Relaxed structures from a DFT study of gaseous Co(CO)(NO)(N2); name: carbonyl(dinitrogen)(nitrosyl)cobalt

They can include metastable forms and fragments. An ion may have rearranged or come apart. Learned potentials proposed many of the starting structures.

The neutral form of Co(CO)(NO)(N2) (1 C, 1 Co, 3 N and 2 O atoms, singlet), relaxed in ωB97X-D3(BJ):
7
pbc="F F F"
Co -0.261 0.105 -0.195
C 0.755 -1.047 -1.175
O 1.468 -1.664 -1.809
N 0 1.794 -0.225
O 0.271 2.936 -0.281
N -0.933 -0.83 1.383
N -1.299 -1.295 2.303

The cation of Co(CO)(NO)(N2) (1 C, 1 Co, 3 N and 2 O atoms, charge +1, doublet), relaxed in ωB97X-D3(BJ):
7
pbc="F F F"
Co -0.016 0.252 0.014
C 0.974 -1.106 -0.99
O 1.562 -1.847 -1.586
N 0.138 2.023 -0.155
O 0.347 3.112 -0.374
N -1.185 -0.918 1.218
N -1.82 -1.515 1.872

The anion of Co(CO)(NO)(N2) (1 C, 1 Co, 3 N and 2 O atoms, charge -1, doublet), relaxed in ωB97X-D3(BJ):
7
pbc="F F F"
Co 0.023 0.169 -0.024
C 0.526 -1.02 -1.217
O 0.872 -1.783 -2.027
N 0.155 1.882 -0.035
O 0.272 3.077 -0.091
N -0.698 -0.861 1.286
N -1.149 -1.464 2.108

The neutral form of Co(NO)(N2) (1 Co, 3 N and 1 O atoms, singlet), relaxed in ωB97X-D3(BJ):
5
pbc="F F F"
Co -0.167 -0.189 0.525
N -0.771 1.412 0.464
O -1.168 2.525 0.371
N 1.333 -2.254 -0.962
N 0.773 -1.494 -0.398

The cation of Co(NO)(N2) (1 Co, 3 N and 1 O atoms, charge +1, doublet), relaxed in ωB97X-D3(BJ):
5
pbc="F F F"
Co -0.245 -0.115 0.29
N -0.821 1.543 0.434
O -1.249 2.576 0.598
N 1.458 -2.409 -0.863
N 0.857 -1.596 -0.458

The anion of Co(NO)(N2) (1 Co, 3 N and 1 O atoms, charge -1, doublet), relaxed in ωB97X-D3(BJ):
5
pbc="F F F"
Co 0.018 -0.033 -0.009
N -0.8 1.479 0.418
O -1.363 2.513 0.713
N 1.335 -2.464 -0.698
N 0.81 -1.495 -0.423
